Relaxed structures: amorphous SiO2/HfO2 with an oxide layer of 75% Bi and 25% Th

Each slab has the added oxide between SiO2 below and HfO2 above. Learned potentials melted, quenched and relaxed it. DFT then relaxed only its middle, for up to 12 steps.

A slab (Bi6Hf24O109Si24Th2), relaxed in r2SCAN:
165
Lattice="10.5 0 0 0 10.5 0 0 0 30" pbc="T T F"
O 3.003 5.303 5.35
O 2.218 7.992 5.384
O 0.328 6.162 5.583
O 0.389 10.054 5.62
O 3.007 0.001 5.913
O 3.948 2.685 5.904
Si 1.937 6.441 5.888
O 8.006 0.011 6.041
O 5.602 4.932 6.13
O 9.13 8.247 6.109
Si 1.809 9.397 6.146
Si 4.059 4.326 6.196
O 8.254 5.712 6.348
Si 9.46 9.825 6.404
Si 9.542 6.713 6.461
Si 3.913 1.186 6.623
O 5.473 0.71 6.779
Si 6.841 5.403 7.128
Si 6.946 0.243 7.285
O 2.064 6.485 7.514
O 3.537 4.511 7.677
O 1.465 8.93 7.709
O 9.767 10.467 7.894
O 6.519 6.773 7.951
O 10.076 6.903 7.988
O 3.166 1.264 8.068
O 7.665 1.368 8.236
O 7.048 4.171 8.183
O 6.835 9.361 8.155
Si 1.074 7.456 8.349
Si 9.141 1.09 8.91
Si 6.793 7.977 9.01
O 10.055 2.446 9.146
Si 3.137 4.396 9.215
O 1.548 4.115 9.456
Si 3.236 1.576 9.631
O 3.882 3.054 9.849
O 3.537 5.838 9.779
Si 7.056 4.111 9.872
O 1.545 7.63 9.866
O 5.431 8.296 9.982
O 7.914 7.579 10.097
O 4.012 0.304 10.245
Si 0.703 2.926 10.193
O 1.758 1.638 10.309
O 8.804 0.527 10.396
O 8.331 4.984 10.389
O 7.077 2.577 10.459
O 5.825 4.889 10.552
Si 5 9.678 10.881
O 10.185 6.504 11.037
O 6.356 0.001 11.126
Si 8.597 6.426 11.074
Si 7.512 1.156 11.173
Si 1.151 7.069 11.33
Bi 4.617 6.371 11.375
O 0.105 3.314 11.609
O 2.224 5.998 12.018
O 4.124 8.994 12.05
O 1.183 8.244 12.42
Bi 2.215 10.196 12.516
O 8.112 6.731 12.631
O 7.847 1.387 12.726
O 7.724 4.047 13.132
O 10.346 5.965 13.642
O 3.671 0.934 13.737
Th 9.77 3.473 13.665
O 0.348 1.493 13.874
Bi 6.523 2.578 13.89
Si 8.934 6.681 14.092
Bi 1.843 6.423 14.158
O 1.751 4.225 14.519
O 1.547 9.703 14.51
O 9.026 8.133 14.786
Si 0.774 0.506 15.055
Si 3.593 0.895 15.324
O 8.049 2.396 15.303
O 8.577 5.599 15.291
O 3.932 7.103 15.688
O 2.037 1.346 15.861
O 3.888 9.886 15.937
O 10.034 0.203 16.037
O 4.726 1.667 16.169
Bi 1.829 3.653 16.493
Si 3.611 8.409 16.544
O 10.212 3.533 16.577
O 1.056 5.859 16.634
Hf 8.748 9.069 16.593
O 7.157 10.178 16.615
Bi 5.928 6.612 17.104
Hf 9.329 5.54 17.23
O 2.091 8.324 17.168
Th 8.619 1.81 17.331
O 8.215 7.282 17.314
Hf 5.326 0.192 17.662
O 4.812 8.498 17.675
Si 1.461 6.953 17.775
O 7.722 4.562 17.92
O 4.983 4.998 18.173
O 9.304 10.039 18.336
O 6.553 1.776 18.354
O 10.463 7.171 18.359
O 3.592 0.634 18.625
O 2.564 6.395 18.841
O 9.977 1.899 19.282
O 9.937 4.866 19.339
O 6.411 6.878 19.287
O 6.247 10.087 19.502
Hf 3.718 4.628 19.636
Hf 6.828 4.831 19.693
O 2.348 3.18 19.781
O 5.329 3.512 20.239
Hf 9.815 10.148 20.213
Hf 2.846 1.341 20.285
Hf 6.435 1.589 20.398
Hf 9.902 6.883 20.405
O 0.84 8.544 20.403
O 7.901 3.221 20.451
Hf 6.353 8.4 20.539
O 8.575 8.507 20.525
Hf 9.845 3.306 20.562
Hf 2.691 7.59 20.635
O 4.35 8.589 20.705
O 1.091 0.629 20.961
O 8.171 0.643 21.03
O 8.144 5.846 20.986
O 4.218 5.939 20.969
O 4.632 0.954 21.082
O 1.147 6.02 21.062
O 2.846 2.014 22.631
O 6.343 2.014 22.627
O 9.844 2.016 22.628
O 2.846 7.261 22.614
O 6.35 7.265 22.613
O 9.853 7.262 22.611
O 2.85 4.732 22.814
O 6.348 4.735 22.806
O 9.848 4.734 22.811
O 2.848 9.986 22.818
O 6.347 9.988 22.822
O 9.849 9.988 22.816
Hf 1.098 0.603 23.11
Hf 4.597 0.603 23.114
Hf 8.099 0.603 23.111
Hf 1.1 5.849 23.094
Hf 4.598 5.851 23.093
Hf 8.099 5.852 23.092
Hf 2.849 3.267 24.212
Hf 6.347 3.27 24.207
Hf 9.846 3.268 24.21
Hf 2.848 8.51 24.202
Hf 6.349 8.512 24.203
Hf 9.85 8.511 24.199
O 1.094 1.969 24.584
O 4.599 1.972 24.587
O 8.096 1.974 24.583
O 1.098 4.412 24.628
O 4.599 4.416 24.628
O 8.095 4.418 24.626
O 1.098 7.213 24.57
O 4.601 7.218 24.565
O 8.101 7.219 24.565
O 1.098 9.655 24.631
O 4.595 9.659 24.637
O 8.101 9.66 24.632

A slab (Bi6Hf24O109Si24Th2), relaxed in r2SCAN:
165
Lattice="10.5 0 0 0 10.5 0 0 0 30" pbc="T T F"
O 7.656 1.917 5.545
O 2.867 2.865 5.51
O 5.545 3.432 5.477
O 0.218 3.483 5.472
O 0.972 0.906 5.608
O 0.403 8.743 5.665
O 8.999 10.304 5.665
O 10.279 6.094 5.783
O 8.203 4.44 5.881
Si 1.363 2.436 5.999
Si 7.058 3.302 6.093
Si 9.795 4.607 6.232
O 2.228 7.192 6.195
Si 0.024 10.211 6.187
Si 7.805 0.562 6.41
Si 4.264 2.882 6.356
Si 0.621 7.326 6.406
O 6.435 10.212 6.406
O 4.045 9.175 6.655
O 4.459 1.349 6.885
Si 3.308 7.849 7.204
Si 5.028 10.358 7.188
O 4.31 6.599 7.494
O 1.403 2.57 7.62
O 4.238 3.925 7.614
O 6.815 3.069 7.664
O 10.083 4.404 7.844
O 0.079 10.281 7.824
O 8.265 0.832 7.955
O 2.075 5.135 8.025
O 0.199 7.421 7.99
Si 3.682 5.298 8.247
Si 1.043 3.939 8.42
O 2.537 8.238 8.592
O 5.268 10.115 8.768
Si 9.358 0.05 8.876
Si 7.173 3.084 9.231
Si 1.141 7.751 9.281
O 8.691 3.341 9.654
O 8.003 9.798 9.719
Si 6.491 0.063 9.826
O 6.742 1.655 9.796
O 3.923 5.118 9.83
O 10.006 1.095 9.943
O 0.754 3.524 9.979
O 6.324 4.229 9.967
O 0.459 8.98 10.16
O 1.322 6.515 10.286
Si 9.91 2.629 10.444
Si 4.897 4.173 10.725
O 4.478 2.604 10.952
O 5.71 0.074 11.279
Bi 0.18 5.6 11.811
Si 0.618 9.127 11.801
Si 5.164 1.495 11.965
O 9.736 2.862 12.015
O 4.98 4.879 12.132
O 2.229 9.405 12.084
O 0.06 7.695 12.46
O 10.071 10.117 12.516
O 3.851 1.017 12.909
O 6.261 2.201 12.9
O 1.563 5.124 13.222
Si 3.251 10.005 13.202
O 4.63 9.197 13.546
Bi 8.383 2.088 13.593
Si 5.081 5.263 13.676
Bi 8.915 8.614 13.755
O 6.657 5.5 13.931
O 4.216 6.591 13.94
O 2.302 10.241 14.528
O 8.631 3.963 14.591
O 4.256 4.211 14.644
O 7.088 10.247 14.591
Hf 2.542 5.909 14.71
O 1.701 7.676 14.678
Si 5.686 9.383 14.791
Si 7.831 5.303 15.024
O 8.872 6.55 15.089
O 10.224 9.29 15.24
Si 1.349 9.114 15.302
O 6.223 7.99 15.422
Th 3.808 2.078 15.611
O 1.765 2.587 15.57
O 9.194 1.597 15.931
O 4.831 10.218 15.898
O 6.351 2.368 16.219
O 7.034 5.243 16.5
Bi 0.081 3.217 16.616
O 1.969 5.407 16.604
Bi 7.551 0.678 16.778
O 1.798 9.129 16.839
O 3.998 7.292 17.027
Hf 6.186 7.185 17.213
Bi 10.107 7.168 17.206
O 4.035 3.601 17.541
Hf 3.663 9.364 17.492
O 3.344 0.914 17.574
Hf 6.067 3.711 17.736
O 8.107 7.813 17.873
Hf 3.096 5.727 18.177
O 5.626 8.855 18.234
O 0.734 2.221 18.355
O 9.972 5.427 18.428
O 5.287 5.636 18.428
O 5.656 1.858 18.724
O 10.343 8.814 18.741
O 8.446 1.562 19.227
O 1.786 6.884 19.317
Th 3.271 2.145 19.442
O 7.085 3.975 19.45
O 3.28 9.05 19.436
O 2.208 4.34 19.471
Hf 8.611 8.535 19.873
Hf 10.302 1.647 19.985
O 1.65 0.501 20.079
Hf 0.52 5.342 20.085
Hf 1.272 8.996 20.144
O 7.159 9.958 20.143
O 7.057 7.225 20.205
Hf 5.326 8.814 20.227
Hf 6.699 1.453 20.285
Hf 6.058 5.435 20.341
O 4.818 0.275 20.725
O 10.113 3.541 20.717
O 4.737 3.622 20.714
O 4.588 6.958 20.745
O 9.965 7.157 20.741
O 9.833 10.208 20.742
O 0.732 1.8 22.347
O 5.981 1.799 22.345
O 0.734 5.301 22.348
O 5.984 5.301 22.348
O 0.733 8.799 22.347
O 5.983 8.799 22.348
O 3.454 1.798 22.542
O 8.705 1.797 22.541
O 3.454 5.296 22.542
O 8.705 5.296 22.543
O 3.455 8.795 22.543
O 8.704 8.797 22.543
Hf 4.568 0.047 22.83
Hf 9.818 0.047 22.829
Hf 4.568 3.546 22.83
Hf 9.82 3.546 22.831
Hf 4.569 7.046 22.832
Hf 9.819 7.048 22.831
Hf 1.982 1.795 23.931
Hf 7.232 1.795 23.931
Hf 1.983 5.295 23.933
Hf 7.233 5.295 23.932
Hf 1.983 8.794 23.932
Hf 7.233 8.795 23.931
O 0.687 0.049 24.304
O 5.936 0.05 24.303
O 0.686 3.549 24.305
O 5.937 3.549 24.303
O 5.936 7.049 24.306
O 0.686 7.051 24.307
O 3.128 0.045 24.353
O 8.378 0.045 24.353
O 3.129 3.545 24.356
O 8.379 3.545 24.355
O 3.127 7.043 24.355
O 8.377 7.045 24.355

A slab (Bi6Hf24O109Si24Th2), relaxed in r2SCAN:
165
Lattice="10.5 0 0 0 10.5 0 0 0 30" pbc="T T F"
O 1.528 5.65 5.484
O 10.086 7.745 5.584
O 4.692 8.739 5.625
O 2.846 0.21 5.733
O 2.357 2.89 5.686
O 7.409 8.107 5.672
O 0.362 1.265 5.76
O 3.949 4.829 6.109
O 2.122 8.178 6.104
Si 1.901 1.433 6.248
Si 2.369 4.428 6.239
Si 0.961 7.053 6.166
O 8.904 10.155 6.153
Si 8.849 8.543 6.305
Si 3.306 9.261 6.332
O 8.444 2.309 6.385
O 6.804 4.389 6.398
Si 5.981 8.136 6.436
Si 9.491 1.085 6.605
Si 5.364 5.053 6.879
O 5.612 6.641 6.919
Si 8.04 3.655 7.208
O 9.398 4.539 7.46
O 1.598 4.3 7.695
O 0.579 6.617 7.683
O 6.166 9.104 7.743
O 1.927 1.31 7.88
O 8.875 8.168 7.879
O 3.611 9.394 7.931
O 9.86 1.13 8.192
Si 0.256 5.11 8.198
O 5.057 4.369 8.31
O 7.438 3.297 8.685
Si 4.966 9.235 8.822
Si 0.757 1.27 8.997
Si 6.256 4.189 9.393
Si 8.53 8.675 9.396
O 6.758 5.703 9.593
O 4.748 7.76 9.588
O 0.655 10.227 9.67
O 0.243 5.444 9.796
O 8.181 10.23 9.802
O 5.427 10.36 9.845
O 7.17 8.068 9.93
O 1.344 2.151 10.226
Si 6.052 7.019 10.245
O 9.596 7.867 10.285
Si 0.205 6.815 10.733
Si 6.823 10.476 10.745
O 5.718 3.784 10.855
O 1.476 7.905 10.862
Si 1.128 9.537 11.062
O 6.666 1.52 11.233
O 3.921 2.039 11.28
Si 2.376 1.603 11.421
O 2.424 10.466 11.453
Si 5.429 2.423 11.718
O 5.771 6.72 11.798
O 6.788 9.565 12.032
O 10.404 6.195 12.182
O 0.113 9.663 12.303
O 1.77 2.281 12.736
Bi 3.432 6.799 12.725
Bi 6.697 5.344 13.185
O 5.519 2.757 13.312
O 2.007 5.307 13.527
Si 0.373 5.443 13.55
O 10.301 3.913 13.55
O 10.061 1.27 13.78
Si 0.581 2.506 13.836
Si 10.238 10.136 13.84
O 4.769 5.646 13.977
Bi 6.846 9.37 14.153
O 8.903 9.375 14.272
O 7.41 6.811 14.382
O 3.174 7.871 14.42
O 6.899 0.921 14.624
Si 5.67 1.906 14.804
O 10.416 6.37 14.778
O 4.217 1.174 14.935
O 0.937 9.777 14.88
O 1.42 2.606 15.227
Bi 3.335 4.098 15.192
O 5.904 2.98 16.001
Th 1.314 7.77 16.012
Bi 4.715 7.196 16.227
Bi 2.573 0.987 16.275
O 2.862 5.713 16.466
Th 8.331 6.479 16.452
O 6.495 8.684 16.599
O 9.476 4.638 16.699
O 6.267 5.516 16.694
O 3.12 8.787 16.921
O 9.729 8.221 16.966
O 3.352 2.838 17.082
Hf 6.391 3.813 17.851
O 8.092 2.631 18.193
O 0.931 2.606 18.369
Hf 9.759 3.865 18.518
O 1.023 5.161 18.544
O 1.219 7.859 18.493
Hf 6.364 9.29 18.456
O 8.136 10.4 18.477
O 4.527 10.46 18.494
O 7.94 5.124 18.609
O 1.083 10.331 18.57
Hf 2.606 3.878 18.652
O 4.584 4.677 18.677
O 4.886 7.776 18.796
Hf 9.823 9.085 18.831
O 7.74 7.878 18.93
Hf 2.894 9.03 18.963
O 6.048 2.429 19.564
Hf 7.991 1.363 19.865
Hf 0.957 1.289 19.992
O 2.891 2.36 19.963
Hf 4.487 6.196 20.05
Hf 4.57 1.187 20.097
Hf 8.169 6.357 20.146
Hf 1.083 6.489 20.054
O 9.706 2.401 20.169
O 9.879 7.641 20.231
O 2.871 7.555 20.333
O 2.754 5.067 20.495
O 9.814 5.116 20.471
O 2.819 10.379 20.547
O 6.312 10.42 20.48
O 9.808 10.412 20.496
O 6.313 5.563 20.61
O 1.048 1.096 22.183
O 4.549 1.094 22.185
O 8.051 1.097 22.185
O 1.051 6.344 22.183
O 4.55 6.344 22.18
O 8.049 6.346 22.183
O 1.054 3.818 22.379
O 4.552 3.818 22.38
O 8.051 3.819 22.378
O 1.056 9.069 22.381
O 4.552 9.068 22.381
O 8.052 9.07 22.379
Hf 2.802 4.933 22.667
Hf 6.302 4.933 22.666
Hf 9.802 4.933 22.665
Hf 2.804 10.183 22.67
Hf 6.302 10.183 22.67
Hf 9.803 10.183 22.668
Hf 1.052 2.346 23.768
Hf 4.552 2.347 23.77
Hf 8.052 2.347 23.768
Hf 1.053 7.596 23.767
Hf 4.551 7.595 23.767
Hf 8.051 7.597 23.767
O 2.8 1.055 24.14
O 6.302 1.054 24.14
O 9.802 1.051 24.14
O 2.804 6.304 24.137
O 6.3 6.303 24.137
O 9.801 6.301 24.137
O 2.802 3.496 24.197
O 6.303 3.495 24.194
O 9.802 3.492 24.191
O 2.803 8.745 24.199
O 6.302 8.744 24.195
O 9.802 8.741 24.191

A slab (Bi6Hf24O109Si24Th2), relaxed in r2SCAN:
165
Lattice="10.5 0 0 0 10.5 0 0 0 30" pbc="T T F"
O 2.196 9.582 5.356
O 3.457 1.497 5.495
O 4.907 9.695 5.515
O 2.229 6.995 5.641
O 3.56 4.339 5.739
O 10.252 8.343 5.872
Si 3.481 10.419 5.926
Si 1.383 8.343 6.075
O 7.583 8.795 6.126
Si 3.714 2.834 6.425
Si 2.72 5.62 6.405
O 10.402 2.577 6.636
Si 6.082 9.27 6.591
O 9.355 0.16 6.711
O 1.267 4.969 6.726
Si 9.071 9.065 6.782
O 5.261 2.635 6.946
O 6.335 0.138 7.407
Si 0.986 3.529 7.4
Si 9.438 1.567 7.492
O 2.467 2.821 7.522
O 5.471 8.047 7.455
O 7.912 2.169 7.645
O 3.37 10.364 7.567
O 3.667 6.087 7.652
O 1.453 8.596 7.681
Si 6.341 1.71 7.762
O 9.073 8.654 8.371
Si 4.519 7.212 8.464
Si 2.511 9.425 8.585
O 0.241 3.894 8.773
O 10.253 1.353 8.886
O 9.43 6.233 9.112
O 3.45 8.221 9.175
O 5.735 1.835 9.291
O 5.581 6.787 9.627
Si 9.793 4.77 9.705
Si 9.29 7.726 9.663
O 1.781 10.278 9.705
O 8.428 4.023 10.071
Si 0.51 0.681 10.166
O 5.977 4.148 10.451
O 7.914 8.093 10.48
Si 5.249 2.703 10.601
O 0.202 7.666 10.616
O 3.682 3.25 10.726
O 1.044 1.988 10.929
Si 6.498 7.322 10.864
O 10.48 5.07 11.135
Si 7.338 4.518 11.202
O 2.447 5.741 11.164
O 10.081 10.315 11.162
Si 0.942 6.321 11.425
O 7.181 6.067 11.625
Si 3.133 4.348 11.82
O 5.542 8.191 11.833
O 5.752 2.005 11.952
Bi 8.281 1.771 12.275
Si 1.113 2.257 12.516
O 7.748 3.795 12.579
O 1.939 3.642 12.686
O 4.259 4.799 12.886
O 0.791 6.889 12.918
Bi 10.169 8.789 12.898
O 4.15 10.193 13.024
O 1.866 0.982 13.199
O 10.169 2.367 13.178
Si 5.283 9.033 13.207
O 6.766 9.658 13.499
Si 3.257 0.676 13.98
Bi 5.437 3.432 14.079
O 7.917 1.371 14.291
O 3.895 2.076 14.365
O 4.792 8.178 14.499
O 0.971 8.935 14.468
Bi 2.684 7.104 14.679
Si 7.392 10.441 14.797
O 8.595 9.429 15.262
O 2.961 10.45 15.414
O 6.264 0.141 15.89
Bi 0.774 3.108 15.929
O 4.841 4.452 15.911
O 2.351 5.304 15.854
Bi 8.138 7.372 15.891
Th 0.819 9.662 16.647
O 2.703 7.987 16.699
Th 4.584 9.503 16.734
Si 3.512 4.581 16.757
O 10.482 1.23 16.898
O 9.831 7.714 17.003
O 6.419 7.85 16.976
O 2.742 3.144 17.077
O 9.929 3.806 17.254
O 2.205 0.181 18.145
O 3.81 5.492 18.115
O 4.839 0.53 18.552
Hf 9.618 2.263 18.593
O 8.122 6.118 18.647
O 8.022 0.867 18.657
O 7.814 3.353 18.714
O 1.016 5.943 18.74
O 4.663 3.079 18.843
O 4.565 8.296 18.782
O 1.041 8.488 18.763
Hf 2.932 1.958 18.915
Hf 2.685 7.118 18.925
O 8.167 8.62 18.927
Hf 6.539 7.4 18.996
O 1.11 2.81 19.071
Hf 9.847 7.206 19.102
Hf 6.365 1.948 19.198
O 10.129 0.539 19.933
O 6.114 5.769 20.133
Hf 1.021 4.521 20.244
Hf 4.481 4.564 20.249
Hf 8.023 4.671 20.212
Hf 1.267 9.914 20.238
Hf 8.294 10.059 20.247
Hf 4.63 9.829 20.292
O 2.943 0.582 20.51
O 2.86 5.803 20.469
O 9.793 5.761 20.544
O 6.381 0.525 20.611
O 9.677 3.279 20.584
O 2.855 8.489 20.646
O 2.873 3.27 20.713
O 6.293 8.505 20.703
O 9.926 8.579 20.737
O 6.34 3.286 20.778
O 1.092 4.431 22.374
O 4.591 4.429 22.375
O 8.093 4.431 22.374
O 1.091 9.679 22.356
O 4.588 9.678 22.356
O 8.09 9.678 22.358
O 1.093 1.908 22.565
O 4.596 1.905 22.564
O 8.095 1.907 22.566
O 1.092 7.152 22.557
O 4.593 7.153 22.559
O 8.092 7.152 22.558
Hf 2.842 8.27 22.841
Hf 6.343 8.27 22.84
Hf 9.843 8.268 22.841
Hf 2.845 3.022 22.86
Hf 6.344 3.021 22.861
Hf 9.843 3.023 22.86
Hf 1.093 0.433 23.944
Hf 4.594 0.431 23.944
Hf 8.094 0.433 23.945
Hf 1.092 5.689 23.953
Hf 4.592 5.69 23.954
Hf 8.092 5.689 23.955
O 2.84 4.397 24.329
O 6.342 4.398 24.329
O 9.841 4.397 24.33
O 2.844 9.644 24.309
O 6.341 9.644 24.307
O 9.845 9.642 24.308
O 2.844 1.583 24.38
O 6.346 1.582 24.383
O 9.844 1.581 24.382
O 2.841 6.839 24.374
O 6.342 6.84 24.376
O 9.842 6.838 24.376

A slab (Bi6Hf24O109Si24Th2), relaxed in r2SCAN:
165
Lattice="10.5 0 0 0 10.5 0 0 0 30" pbc="T T F"
O 2.8 1.732 5.439
O 3.78 4.45 5.532
O 2.109 9.531 5.671
O 5.702 6.305 5.787
O 2.849 6.98 5.864
Si 3.501 2.99 6.221
Si 4.111 5.93 6.183
O 8.087 7.658 6.257
Si 2.239 0.499 6.37
Si 1.842 8.138 6.513
O 0.204 7.961 6.569
O 4.866 2.257 6.711
O 8.111 5.045 6.66
Si 7.133 6.383 6.659
O 0.777 1.049 6.796
O 9.102 10.183 6.774
Si 9.228 8.556 7.027
O 8.94 2.442 7.084
Si 9.775 1.052 7.384
O 2.535 3.349 7.486
O 3.264 0.193 7.651
Si 8.142 3.76 7.685
O 4.159 5.885 7.807
O 6.579 3.515 7.963
O 2.259 8.384 8.082
Si 5.511 2.351 8.185
O 6.653 6.576 8.201
O 4.837 8.443 8.215
Si 3.508 9.333 8.545
Si 5.133 6.892 8.65
O 8.918 8.432 8.617
O 6.283 1.079 8.831
O 9.939 0.973 9.004
Si 2.794 3.078 9.055
O 8.663 4.085 9.196
O 4.367 2.756 9.254
O 1.848 1.882 9.641
O 2.408 4.439 9.869
Si 8.275 8.594 10.106
O 3.55 9.496 10.133
Si 0.598 0.954 10.154
O 4.962 6.404 10.216
Si 6.907 0.989 10.341
O 1.05 9.892 10.298
O 7.826 10.141 10.402
O 7.001 7.682 10.582
Si 8.251 3.877 10.718
O 7.718 2.341 10.796
O 7.102 4.983 11.076
O 2.007 7.509 11.077
O 9.388 7.996 11.111
Si 2.249 9.115 11.056
O 5.621 0.975 11.317
Si 6.302 6.391 11.283
Bi 2.987 5.704 11.4
O 0.009 1.368 11.584
O 9.512 4.171 11.697
O 2.57 9.717 12.508
Si 9.459 7.817 12.708
O 5.749 6.404 12.775
Si 5.646 0.835 12.93
O 1.484 4.599 12.932
Si 10.331 4.706 13.004
O 10 6.326 13.116
O 0.005 8.987 13.14
O 6.232 9.847 13.122
Bi 10.078 0.567 13.507
O 4.151 1.044 13.544
O 8.065 8.082 13.485
O 6.682 1.803 13.635
Si 2.817 0.157 13.808
O 1.554 1.182 13.998
Bi 7.203 3.729 14.277
O 9.835 3.81 14.265
Si 7.02 9.064 14.287
Hf 2.898 4.492 14.547
O 3.374 6.324 14.491
O 4.921 4.219 14.77
Hf 5.442 6.288 14.97
O 5.846 8.249 15.027
O 2.938 9.627 15.054
Bi 1.025 8.06 15.204
O 7.769 9.978 15.386
O 7.304 5.727 15.668
O 0.066 9.887 15.726
O 7.78 2.775 15.995
O 1.648 4.415 15.958
O 9.64 7.465 16.16
Th 0.086 2.818 16.353
Bi 4.12 8.911 16.769
O 4.826 1.334 16.87
O 4.943 6.697 16.899
O 2.068 1.89 16.99
O 2.177 7.846 17.049
Hf 9.011 9.402 16.997
Hf 8.553 6.1 17.241
Hf 6.832 1.51 17.262
O 9.227 1.167 17.484
Si 3.434 1.459 17.746
O 9.645 4.32 17.738
O 7.035 10.166 18.079
O 8.201 7.83 18.156
O 3.171 10.411 18.294
O 6.95 5.257 18.485
O 3.313 5.254 18.628
Hf 1.989 6.783 18.744
O 10.244 9.503 18.655
O 10.463 6.379 18.755
O 6.586 2.449 18.9
Hf 5.234 6.302 18.869
O 3.726 2.374 19.055
O 3.763 7.847 19.12
O 1.121 3.026 19.526
Th 10.203 1.101 19.63
Hf 10.241 4.51 19.832
O 6.194 7.687 19.892
Hf 6.692 9.534 19.982
O 8.908 2.936 20.087
Hf 3.052 3.885 20.058
Hf 7.085 3.961 20.055
Bi 9.784 8.035 20.126
Hf 3.075 9.505 20.129
O 1.502 8.098 20.186
O 5.09 4.872 20.463
O 4.967 10.338 20.547
O 1.601 0.268 20.635
O 1.56 5.33 20.564
O 8.559 5.399 20.614
O 8.459 10.418 20.604
O 3.289 4.021 22.226
O 6.789 4.02 22.228
O 10.288 4.022 22.23
O 3.289 9.27 22.227
O 6.788 9.271 22.228
O 10.287 9.272 22.226
O 3.289 1.297 22.423
O 6.789 1.298 22.424
O 10.289 1.298 22.424
O 3.289 6.548 22.425
O 6.79 6.547 22.424
O 10.29 6.55 22.421
Hf 1.538 0.185 22.709
Hf 5.039 0.185 22.711
Hf 8.538 0.186 22.711
Hf 1.538 5.436 22.712
Hf 5.039 5.435 22.712
Hf 8.539 5.435 22.712
Hf 3.289 2.771 23.81
Hf 6.789 2.772 23.812
Hf 10.289 2.771 23.812
Hf 3.289 8.021 23.811
Hf 6.79 8.02 23.811
Hf 10.289 8.02 23.81
O 1.538 1.625 24.235
O 5.039 1.625 24.236
O 8.539 1.627 24.237
O 1.542 4.066 24.184
O 5.035 4.066 24.185
O 8.536 4.067 24.186
O 1.538 6.875 24.236
O 5.04 6.875 24.236
O 8.541 6.875 24.237
O 1.537 9.316 24.182
O 5.038 9.315 24.185
O 8.537 9.316 24.184
